Relaxed structures: P63/mmc Ti3Al(0001) on P-3m1 HfS2(0001)

3 cells of Ti3Al(0001) on 7 of HfS2(0001), with [01-10] along [5-4-10]; the film is strained by −3.4% and −3.4% in the plane and +1.8% along its normal. The learned potential PET-MAD placed the film on the substrate, for up to three pairs of terminations. DFT then relaxed up to 6 Å on each side of the interface, with the rest of the substrate held and the rest of the film rigid, and the same atoms of each slab alone.

The interface (15 Al, 28 Hf, 56 S and 45 Ti atoms), relaxed in r2SCAN+rVV10:
144
Lattice="-1.8149 9.4306 0 -7.2596 -6.287 0 0 0 46.08" pbc="T T F"
S -7.261 -2.104 7.094
S -3.632 -2.104 7.094
S -5.446 1.04 7.094
S -1.817 1.04 7.094
S -7.261 4.183 7.094
S -3.631 4.183 7.094
S -1.817 7.327 7.094
Hf -5.45 -3.157 8.53
Hf -7.265 -0.014 8.53
Hf -3.635 -0.014 8.53
Hf -5.45 3.13 8.53
Hf -1.82 3.13 8.53
Hf -3.635 6.273 8.53
Hf -1.82 9.417 8.53
S -7.263 -4.199 9.965
S -5.448 -1.055 9.965
S -1.818 -1.055 9.965
S -7.263 2.088 9.965
S -3.633 2.088 9.965
S -5.448 5.232 9.965
S -1.818 5.232 9.965
S -7.26 -2.096 12.976
S -3.63 -2.096 12.976
S -5.445 1.048 12.976
S -1.815 1.048 12.976
S -7.26 4.191 12.976
S -3.63 4.191 12.976
S -1.815 7.335 12.976
Hf -5.445 -3.143 14.412
Hf -7.26 0 14.412
Hf -3.63 0 14.412
Hf 0 0 14.412
Hf -5.445 3.143 14.412
Hf -1.815 3.144 14.412
Hf -3.63 6.287 14.412
S -7.26 -4.191 15.848
S -5.445 -1.048 15.848
S -1.815 -1.048 15.848
S -7.26 2.096 15.848
S -3.63 2.096 15.848
S -5.445 5.239 15.848
S -1.815 5.239 15.848
S -7.26 -2.096 18.861
S -3.63 -2.096 18.861
S -5.445 1.048 18.861
S -1.815 1.048 18.861
S -7.26 4.191 18.861
S -3.63 4.191 18.861
S -1.815 7.335 18.861
Hf -5.445 -3.143 20.297
Hf -7.26 0 20.297
Hf -3.63 0 20.297
Hf 0 0 20.297
Hf -5.445 3.143 20.297
Hf -1.815 3.144 20.297
Hf -3.63 6.287 20.297
S -7.26 -4.191 21.733
S -5.445 -1.048 21.733
S -1.815 -1.048 21.733
S -7.26 2.096 21.733
S -3.63 2.096 21.733
S -5.445 5.239 21.733
S -1.815 5.239 21.733
S -7.261 4.209 24.366
S -7.416 -2.053 24.79
S -3.526 4.325 24.791
S -1.768 7.205 24.79
S -3.496 -1.888 25.003
S -5.345 0.852 25.006
S -2.053 1.077 25.007
Hf -7.252 -6.263 25.754
Hf -5.443 -3.13 25.752
Hf -5.453 3.163 25.753
Hf -7.276 -0.015 26.407
Hf -1.837 3.18 26.416
Hf -3.601 6.312 26.416
Hf -3.631 0.021 26.899
S -7.103 -4.386 27.461
S -7.156 2.351 27.458
S -5.706 5.228 27.462
S -5.654 -1.523 27.658
S -1.279 -0.964 27.664
S -3.959 2.541 27.659
S -1.815 5.254 27.738
Ti -5.687 -3.663 29.336
Ti -8.483 3.222 29.34
Ti -5.794 3.639 29.337
Ti -7.534 -1.522 29.475
Ti -3.012 4.167 29.473
Ti -2.159 6.832 29.47
Al -6.66 1.042 29.635
Al -1.231 2.129 29.632
Al -4.818 6.319 29.632
Ti -4.761 -0.927 29.744
Ti -2.244 -0.489 29.747
Ti -3.885 1.47 29.745
Al -7.262 4.213 31.739
Ti -7.241 -3.122 31.809
Ti -8.185 1.609 31.811
Ti -4.547 4.72 31.81
Al -1.82 5.259 31.826
Ti -4.518 -2.628 31.856
Ti -6.381 -0.468 31.904
Ti -0.894 0.582 31.858
Ti -5.485 2.112 31.856
Ti -2.683 2.644 31.899
Ti -3.649 7.319 31.906
Al -3.632 0.02 32.012
Ti -5.74 -3.673 34.217
Ti -7.595 -1.544 34.216
Ti -4.827 -1.004 34.217
Ti -2.15 -0.497 34.216
Al -6.659 1.069 34.216
Ti -3.925 1.567 34.217
Al -1.215 2.117 34.216
Ti -8.457 3.187 34.217
Ti -5.78 3.695 34.216
Ti -3.012 4.235 34.217
Al -4.844 6.309 34.216
Ti -2.111 6.806 34.217
Al -3.632 0.022 36.543
Al -7.262 4.214 36.543
Al -1.817 5.261 36.543
Ti -7.278 -3.136 36.588
Ti -4.518 -2.603 36.588
Ti -6.359 -0.48 36.588
Ti -0.914 0.568 36.588
Ti -8.148 1.588 36.588
Ti -5.463 2.103 36.588
Ti -2.703 2.636 36.588
Ti -4.544 4.759 36.588
Ti -3.648 7.342 36.588
Ti -5.736 -3.725 38.869
Ti -7.637 -1.527 38.87
Ti -4.788 -0.98 38.868
Ti -2.192 -0.479 38.87
Ti -3.921 1.514 38.869
Ti -8.418 3.212 38.868
Ti -5.822 3.712 38.87
Ti -2.973 4.259 38.868
Ti -2.106 6.753 38.869
Al -6.659 1.067 38.975
Al -1.214 2.115 38.975
Al -4.844 6.306 38.975

The strained slab of P63/mmc Ti3Al(0001) alone (15 Al and 45 Ti atoms), relaxed in r2SCAN+rVV10:
60
Lattice="-1.8149 9.4306 0 -7.2596 -6.287 0 0 0 23.04" pbc="T T F"
Al -6.67 1.072 6.759
Al -1.226 2.12 6.759
Al -4.855 6.311 6.759
Ti -5.758 -3.696 6.889
Ti -7.609 -1.536 6.859
Ti -4.821 -0.987 6.89
Ti -2.164 -0.488 6.859
Ti -3.943 1.543 6.889
Ti -8.451 3.204 6.89
Ti -5.794 3.703 6.859
Ti -3.006 4.252 6.89
Ti -2.128 6.782 6.889
Ti -7.286 -3.145 9.14
Ti -6.362 -0.473 9.14
Ti -0.917 0.575 9.141
Ti -5.471 2.094 9.14
Ti -4.547 4.767 9.14
Ti -3.656 7.333 9.14
Ti -4.514 -2.608 9.155
Al -3.632 0.019 9.182
Ti -8.144 1.583 9.155
Ti -2.699 2.631 9.155
Al -7.262 4.21 9.182
Al -1.817 5.258 9.182
Ti -5.743 -3.674 11.519
Ti -7.597 -1.546 11.518
Ti -4.829 -1.006 11.518
Ti -2.152 -0.498 11.518
Al -6.662 1.068 11.518
Ti -3.928 1.565 11.519
Al -1.217 2.116 11.518
Ti -8.459 3.186 11.518
Ti -5.782 3.694 11.518
Ti -3.014 4.234 11.518
Al -4.847 6.307 11.518
Ti -2.113 6.805 11.519
Al -3.634 0.021 13.845
Al -7.264 4.213 13.845
Al -1.819 5.26 13.845
Ti -7.28 -3.138 13.889
Ti -4.52 -2.604 13.89
Ti -6.361 -0.481 13.889
Ti -0.916 0.567 13.889
Ti -8.15 1.587 13.89
Ti -5.466 2.102 13.889
Ti -2.705 2.635 13.89
Ti -4.546 4.758 13.889
Ti -3.651 7.341 13.889
Ti -5.738 -3.726 16.171
Ti -7.639 -1.528 16.172
Ti -4.79 -0.981 16.169
Ti -2.194 -0.481 16.172
Ti -3.923 1.513 16.171
Ti -8.42 3.21 16.169
Ti -5.824 3.711 16.172
Ti -2.975 4.258 16.169
Ti -2.108 6.752 16.171
Al -6.661 1.066 16.277
Al -1.217 2.114 16.277
Al -4.847 6.305 16.277
